Relaxed structures: Fm-3m Al(110) on I4122 CdAs2(100)

10 cells of Al(110) on 3 of CdAs2(100), with [001] along [010]; the film is strained by +0.5% and +0.3% in the plane and −0.1% along its normal. The learned potential PET-MAD placed the film on the substrate, for up to three pairs of terminations. DFT then relaxed up to 6 Å on each side of the interface, with the rest of the substrate held and the rest of the film rigid, and the same atoms of each slab alone.

The interface (Al90As72Cd36), relaxed in r2SCAN+rVV10:
198
Lattice="0 7.9968 0 -14.1025 0 0 0 0 50.4" pbc="T T F"
Cd -14.021 0.507 7.367
Cd -9.32 0.507 7.367
Cd -4.62 0.507 7.367
As -12.112 2.208 7.456
As -7.411 2.208 7.456
As -2.71 2.208 7.456
As -13.511 3.607 8.894
As -8.81 3.607 8.894
As -4.109 3.607 8.894
As -11.251 0.548 9.067
As -6.551 0.548 9.067
As -1.85 0.548 9.067
As -9.939 2.097 10.464
As -5.238 2.097 10.464
As -0.537 2.097 10.464
Cd -11.802 4.062 10.882
Cd -7.101 4.062 10.882
Cd -2.4 4.062 10.882
Cd -13.014 0.09 11.146
Cd -8.313 0.09 11.146
Cd -3.612 0.09 11.146
As -9.995 5.995 11.507
As -5.295 5.995 11.507
As -0.594 5.995 11.507
As -13.515 4.482 13.005
As -8.814 4.482 13.005
As -4.113 4.482 13.005
As -11.165 7.513 13.005
As -6.464 7.513 13.005
As -1.763 7.513 13.005
As -12.34 5.998 14.52
As -7.639 5.998 14.52
As -2.938 5.998 14.52
Cd -9.402 0 15.004
Cd -4.701 0 15.004
Cd 0 0 15.004
Cd -10.577 3.998 15.004
Cd -5.876 3.998 15.004
Cd -1.175 3.998 15.004
As -12.34 1.999 15.488
As -7.639 1.999 15.488
As -2.938 1.999 15.488
As -11.165 0.484 17.003
As -6.464 0.484 17.003
As -1.763 0.484 17.003
As -13.515 3.514 17.003
As -8.814 3.514 17.003
As -4.113 3.514 17.003
As -9.989 1.999 18.518
As -5.288 1.999 18.518
As -0.588 1.999 18.518
Cd -12.927 0 19.002
Cd -8.226 0 19.002
Cd -3.526 0 19.002
Cd -11.752 3.998 19.002
Cd -7.051 3.998 19.002
Cd -2.35 3.998 19.002
As -9.989 5.998 19.486
As -5.288 5.998 19.486
As -0.588 5.998 19.486
As -13.515 4.482 21.001
As -8.814 4.482 21.001
As -4.113 4.482 21.001
As -11.165 7.513 21.001
As -6.464 7.513 21.001
As -1.763 7.513 21.001
As -12.34 5.998 22.517
As -7.639 5.998 22.517
As -2.938 5.998 22.517
Cd -9.402 0 23
Cd -4.701 0 23
Cd 0 0 23
Cd -10.577 3.998 23
Cd -5.876 3.998 23
Cd -1.175 3.998 23
As -12.34 1.999 23.484
As -7.639 1.999 23.484
As -2.938 1.999 23.484
As -11.165 0.484 25
As -6.464 0.484 25
As -1.763 0.484 25
As -13.515 3.514 25
As -8.814 3.514 25
As -4.113 3.514 25
As -9.976 2.013 26.503
As -5.299 1.985 26.51
As -0.58 1.999 26.461
Cd -12.995 7.873 26.946
Cd -2.272 4.097 26.974
Cd -8.099 7.919 27.013
Cd -3.482 0.016 27.137
Cd -11.782 3.991 27.094
Cd -7.218 3.973 27.136
As -5.18 5.734 27.395
As -10.107 6.185 27.432
As -0.575 6.013 27.967
As -10.991 0.091 28.779
As -4.208 3.954 28.859
As -6.178 7.412 28.868
As -9.098 4.71 29.105
As -13.368 4.334 29.272
As -1.827 7.749 29.288
Cd -0.441 1.996 29.364
Cd -8.875 1.696 29.814
Cd -6.057 2.289 30.228
As -7.624 6.198 30.386
As -3.38 5.475 30.583
As -11.745 6.826 30.73
Al -13.093 4.415 31.817
Al -1.88 0.218 31.863
Al -10.252 4.368 31.885
Al -7.558 0.275 32.017
Al -4.678 0.282 32.014
Al -13.233 0.372 31.996
Al -1.743 4.306 32.012
Al -10.287 0.335 32.134
Al -7.424 4.317 32.079
Al -4.744 4.262 32.212
Al -11.732 2.387 33.235
Al -3.215 2.279 33.34
Al -0.429 2.339 33.267
Al -0.429 6.319 33.345
Al -6.092 2.256 33.426
Al -8.901 2.37 33.379
Al -3.24 6.355 33.449
Al -11.722 6.256 33.469
Al -8.917 6.275 33.481
Al -6.072 6.348 33.47
Al -13.118 0.349 34.801
Al -1.814 0.354 34.818
Al -13.142 4.275 34.818
Al -10.322 4.271 34.849
Al -1.844 4.304 34.822
Al -10.336 0.347 34.858
Al -7.52 0.329 34.876
Al -4.659 0.354 34.858
Al -7.472 4.291 34.883
Al -4.645 4.292 34.902
Al -11.733 2.293 36.229
Al -3.235 2.329 36.249
Al -0.426 6.323 36.227
Al -8.905 2.317 36.284
Al -6.068 2.306 36.294
Al -0.428 2.316 36.272
Al -11.732 6.311 36.278
Al -8.906 6.307 36.274
Al -6.078 6.324 36.269
Al -3.236 6.333 36.27
Al -13.128 0.318 37.711
Al -10.307 0.318 37.711
Al -7.487 0.318 37.711
Al -4.666 0.318 37.711
Al -1.846 0.318 37.711
Al -13.128 4.317 37.711
Al -10.307 4.317 37.711
Al -7.487 4.317 37.711
Al -4.666 4.317 37.711
Al -1.846 4.317 37.711
Al -11.717 2.316 39.145
Al -8.896 2.316 39.145
Al -6.076 2.316 39.145
Al -3.255 2.316 39.145
Al -0.435 2.316 39.145
Al -11.717 6.314 39.145
Al -8.896 6.314 39.145
Al -6.076 6.314 39.145
Al -3.255 6.314 39.145
Al -0.435 6.314 39.145
Al -13.127 0.317 40.511
Al -10.306 0.317 40.511
Al -7.486 0.317 40.511
Al -4.665 0.317 40.511
Al -1.845 0.317 40.511
Al -13.127 4.316 40.511
Al -10.306 4.316 40.511
Al -7.486 4.316 40.511
Al -4.665 4.316 40.511
Al -1.845 4.316 40.511
Al -11.718 2.316 41.976
Al -8.897 2.316 41.976
Al -6.077 2.316 41.976
Al -3.256 2.316 41.976
Al -0.436 2.316 41.976
Al -11.718 6.315 41.976
Al -8.897 6.315 41.976
Al -6.077 6.315 41.976
Al -3.256 6.315 41.976
Al -0.436 6.315 41.976
Al -13.128 0.315 43.283
Al -10.307 0.315 43.283
Al -7.487 0.315 43.283
Al -4.666 0.315 43.283
Al -1.846 0.315 43.283
Al -13.128 4.313 43.283
Al -10.307 4.313 43.283
Al -7.487 4.313 43.283
Al -4.666 4.313 43.283
Al -1.846 4.313 43.283

The strained slab of Fm-3m Al(110) alone (Al90), relaxed in r2SCAN+rVV10:
90
Lattice="0 7.9968 0 -14.1025 0 0 0 0 25.6" pbc="T T F"
Al -13.071 0.324 7.151
Al -10.25 0.324 7.151
Al -7.429 0.324 7.151
Al -4.609 0.324 7.151
Al -1.789 0.324 7.151
Al -13.07 4.323 7.151
Al -10.25 4.323 7.151
Al -7.429 4.323 7.151
Al -4.609 4.323 7.151
Al -1.789 4.323 7.151
Al -11.66 2.324 8.464
Al -8.84 2.324 8.464
Al -6.019 2.324 8.464
Al -3.199 2.324 8.464
Al -0.378 2.324 8.464
Al -11.66 6.322 8.464
Al -8.84 6.322 8.464
Al -6.019 6.322 8.464
Al -3.199 6.322 8.464
Al -0.378 6.322 8.464
Al -13.071 0.325 9.944
Al -10.25 0.325 9.944
Al -7.43 0.325 9.944
Al -4.609 0.325 9.944
Al -1.789 0.325 9.944
Al -13.071 4.323 9.944
Al -10.25 4.323 9.944
Al -7.43 4.323 9.944
Al -4.609 4.323 9.944
Al -1.789 4.323 9.944
Al -11.661 2.324 11.344
Al -8.84 2.324 11.344
Al -6.02 2.324 11.344
Al -3.199 2.324 11.344
Al -0.379 2.324 11.344
Al -11.661 6.322 11.344
Al -8.84 6.322 11.344
Al -6.02 6.322 11.344
Al -3.199 6.322 11.344
Al -0.379 6.322 11.344
Al -13.071 0.325 12.795
Al -10.251 0.325 12.795
Al -7.43 0.325 12.795
Al -4.61 0.325 12.795
Al -1.789 0.325 12.795
Al -13.071 4.323 12.795
Al -10.251 4.323 12.795
Al -7.43 4.323 12.795
Al -4.61 4.323 12.795
Al -1.789 4.323 12.795
Al -11.661 2.323 14.229
Al -8.84 2.323 14.229
Al -6.02 2.323 14.229
Al -3.199 2.323 14.229
Al -0.379 2.323 14.229
Al -11.661 6.321 14.229
Al -8.84 6.321 14.229
Al -6.02 6.321 14.229
Al -3.199 6.321 14.229
Al -0.379 6.321 14.229
Al -13.071 0.324 15.595
Al -10.25 0.324 15.595
Al -7.43 0.324 15.595
Al -4.609 0.324 15.595
Al -1.789 0.324 15.595
Al -13.071 4.322 15.595
Al -10.25 4.322 15.595
Al -7.43 4.322 15.595
Al -4.609 4.322 15.595
Al -1.789 4.322 15.595
Al -11.662 2.323 17.06
Al -8.841 2.323 17.06
Al -6.021 2.323 17.06
Al -3.2 2.323 17.06
Al -0.38 2.323 17.06
Al -11.662 6.321 17.06
Al -8.841 6.321 17.06
Al -6.021 6.321 17.06
Al -3.2 6.321 17.06
Al -0.38 6.321 17.06
Al -13.072 0.321 18.368
Al -10.251 0.321 18.368
Al -7.431 0.321 18.368
Al -4.61 0.321 18.368
Al -1.79 0.321 18.368
Al -13.072 4.32 18.368
Al -10.251 4.32 18.368
Al -7.431 4.32 18.368
Al -4.61 4.32 18.368
Al -1.79 4.32 18.368
